Relaxed surfaces of LaAuGe (P63mc)

Miller indices refer to the conventional cell with roughly a = 4.5 Å, c = 8.2 Å. A slab's termination, or an adsorbate's site, needn't be the most stable one. Unless it was free, the lattice is the bulk crystal's, which may come from another functional.

A (0001) slab (8 Au, 8 Ge and 8 La atoms), relaxed in r2SCAN with the first 14 atoms held:
24
Lattice="4.4844 0 0 0 7.7672 0 0 0 32.1322" pbc="T T F"
La 0 0 11.943
La 2.242 3.884 11.943
Au 2.242 1.295 13.916
Au 0 5.178 13.916
Ge 0 2.589 14.174
Ge 2.242 6.473 14.174
La 0 0 16.066
La 2.242 3.884 16.066
Au 0 2.589 18.039
Au 2.242 6.473 18.039
Ge 2.242 1.295 18.297
Ge 0 5.178 18.297
La 0 0 20.189
La 2.242 3.884 20.189
La 0 7.654 8.195
Ge 2.242 1.369 9.514
Au 0 2.593 9.894
Au 2.242 6.429 9.912
Ge 0 5.154 10.216
Ge 2.242 6.503 22.066
Au 0 5.187 22.178
Au 2.242 1.297 22.262
Ge 0 2.494 22.668
La 2.242 4.015 23.945

A (0001) slab (8 Au, 8 Ge and 8 La atoms), relaxed in r2SCAN with the first 13 atoms held:
24
Lattice="4.4844 0 0 0 7.7672 0 0 0 32.1322" pbc="T T F"
La 0 7.654 6.945
Ge 2.242 1.369 8.264
Au 0 2.593 8.644
Au 2.242 6.429 8.662
Ge 0 5.154 8.966
La 0 0 10.693
La 2.242 3.884 10.693
Au 2.242 1.295 12.666
Au 0 5.178 12.666
Ge 0 2.589 12.924
Ge 2.242 6.473 12.924
La 0 0 14.816
La 2.242 3.884 14.816
Ge 2.242 1.295 16.891
Au 0 2.585 16.922
Ge 0 5.176 16.9
Au 2.242 6.476 16.941
La 2.242 3.867 18.926
La 0 0.033 19.042
Ge 2.242 6.477 20.775
Au 0 5.189 20.972
Au 2.242 1.283 21.064
Ge 0 2.496 21.446
La 2.242 4.008 22.723

A (0001) slab (8 Au, 8 Ge and 8 La atoms), relaxed in r2SCAN with the first 13 atoms held:
24
Lattice="4.4844 0 0 0 7.7672 0 0 0 32.1322" pbc="T T F"
La 2.242 4.015 6.937
Ge 0 2.494 8.214
Au 2.242 1.297 8.62
Au 0 5.187 8.704
Ge 2.242 6.503 8.816
La 0 0 10.693
La 2.242 3.884 10.693
Ge 2.242 1.295 12.586
Ge 0 5.178 12.586
Au 0 2.589 12.844
Au 2.242 6.473 12.844
La 0 0 14.816
La 2.242 3.884 14.816
Ge 0 2.589 16.754
Ge 2.242 6.472 16.756
Au 2.242 1.288 16.983
Au 0 5.18 17.032
La 0 0.036 18.902
La 2.242 3.823 18.993
Ge 0 5.162 20.655
Au 0 2.591 21.02
Au 2.242 6.427 20.951
Ge 2.242 1.358 21.385
La 0 7.626 22.683

A (0001) slab with H added as an adsorbate (16 Au, 16 Ge, 1 H and 16 La atoms), relaxed in r2SCAN with the first 26 atoms held:
49
Lattice="4.4844 7.7672 0 -4.4844 7.7672 0 0 0 32.1322" pbc="T T F"
La -2.242 4.015 6.937
La 2.242 4.015 6.937
Ge 0 2.494 8.214
Ge 0 10.261 8.214
Au -2.242 9.064 8.62
Au 2.242 9.064 8.62
Au 0 5.187 8.704
Au 0 12.955 8.704
Ge -2.242 6.503 8.816
Ge 2.242 6.503 8.816
La 0 0 10.693
La -2.242 3.884 10.693
La 2.242 3.884 10.693
La 0 7.767 10.693
Ge 0 5.178 12.586
Ge -2.242 9.062 12.586
Ge 2.242 9.062 12.586
Ge 0 12.945 12.586
Au 0 2.589 12.844
Au -2.242 6.473 12.844
Au 2.242 6.473 12.844
Au 0 10.356 12.844
La 0 0 14.816
La -2.242 3.884 14.816
La 2.242 3.884 14.816
La 0 7.767 14.816
Ge 0.004 2.594 16.733
Ge -2.242 6.465 16.72
Ge 2.242 6.466 16.732
Ge -0.004 10.361 16.733
Au 0.005 5.18 17.037
Au -2.242 9.052 16.961
Au 2.242 9.053 16.97
Au -0.005 12.947 17.037
La -4.462 7.804 18.898
La -0.023 7.804 18.898
La -2.243 11.555 19.019
La 2.242 11.613 18.979
Ge -0.031 5.164 20.671
Ge 0.031 12.932 20.671
Au 2.242 6.403 20.813
Ge 2.242 9.1 20.887
Au 0.037 2.591 21.041
Au -2.242 6.472 21.039
Au -0.038 10.358 21.041
Ge -2.242 9.08 21.466
La 0.226 7.676 22.726
La 4.258 7.675 22.726
H 2.242 7.5 24.014

A (0001) slab with H added as an adsorbate (16 Au, 16 Ge, 1 H and 16 La atoms), relaxed in r2SCAN with the first 26 atoms held:
49
Lattice="4.4844 7.7672 0 -4.4844 7.7672 0 0 0 32.1322" pbc="T T F"
La 0 7.654 6.945
La 0 15.421 6.945
Ge -2.242 9.137 8.264
Ge 2.242 9.137 8.264
Au 0 2.593 8.644
Au 0 10.361 8.644
Au -2.242 6.429 8.662
Au 2.242 6.429 8.662
Ge 0 5.154 8.966
Ge 0 12.922 8.966
La 0 0 10.693
La -2.242 3.884 10.693
La 2.242 3.884 10.693
La 0 7.767 10.693
Au 0 5.178 12.666
Au -2.242 9.062 12.666
Au 2.242 9.062 12.666
Au 0 12.945 12.666
Ge 0 2.589 12.924
Ge -2.242 6.473 12.924
Ge 2.242 6.473 12.924
Ge 0 10.356 12.924
La 0 0 14.816
La -2.242 3.884 14.816
La 2.242 3.884 14.816
La 0 7.767 14.816
Ge 0 5.181 16.822
Ge -2.238 9.062 16.8
Ge 2.237 9.062 16.8
Ge 0 12.951 16.789
Au 0 2.59 16.981
Au -2.238 6.478 17.019
Au 2.238 6.478 17.02
Au 0 10.363 16.975
La -2.225 11.626 18.937
La 2.224 11.627 18.937
La 0.001 0.027 19.026
La -0.001 7.847 19.064
Ge -2.275 6.484 20.802
Ge 2.275 6.484 20.798
Au 0 5.24 20.863
Ge 0 2.543 20.959
Au -2.201 9.058 21.084
Au 2.201 9.057 21.084
Au 0 12.934 21.087
Ge 0 10.334 21.52
La -2.008 3.964 22.795
La 2.007 3.965 22.795
H -0.001 4.124 24.087

A (0001) slab (16 Au, 16 Ge and 16 La atoms), relaxed in r2SCAN with the first 26 atoms held:
48
Lattice="4.4844 7.7672 0 -4.4844 7.7672 0 0 0 32.1322" pbc="T T F"
La -2.242 4.015 6.937
La 2.242 4.015 6.937
Ge 0 2.494 8.214
Ge 0 10.261 8.214
Au -2.242 9.064 8.62
Au 2.242 9.064 8.62
Au 0 5.187 8.704
Au 0 12.955 8.704
Ge -2.242 6.503 8.816
Ge 2.242 6.503 8.816
La 0 0 10.693
La -2.242 3.884 10.693
La 2.242 3.884 10.693
La 0 7.767 10.693
Ge 0 5.178 12.586
Ge -2.242 9.062 12.586
Ge 2.242 9.062 12.586
Ge 0 12.945 12.586
Au 0 2.589 12.844
Au -2.242 6.473 12.844
Au 2.242 6.473 12.844
Au 0 10.356 12.844
La 0 0 14.816
La -2.242 3.884 14.816
La 2.242 3.884 14.816
La 0 7.767 14.816
Ge -0.002 2.593 16.763
Ge -2.242 6.471 16.768
Ge 2.242 6.474 16.759
Ge 0.002 10.36 16.763
Au 0.002 5.181 17.021
Au -2.242 9.057 16.97
Au 2.242 9.053 16.977
Au -0.002 12.948 17.021
La 0.007 0.039 18.9
La -0.007 7.806 18.9
La -2.242 11.591 18.99
La 2.242 11.591 18.991
Ge -0.004 5.162 20.668
Ge 0.003 12.929 20.668
Au 2.242 6.429 20.944
Au 0 2.598 21.008
Au -2.242 6.431 20.96
Au 0 10.366 21.008
Ge 2.242 9.111 21.333
Ge -2.242 9.12 21.353
La 0.001 7.642 22.679
La -0.002 15.41 22.679
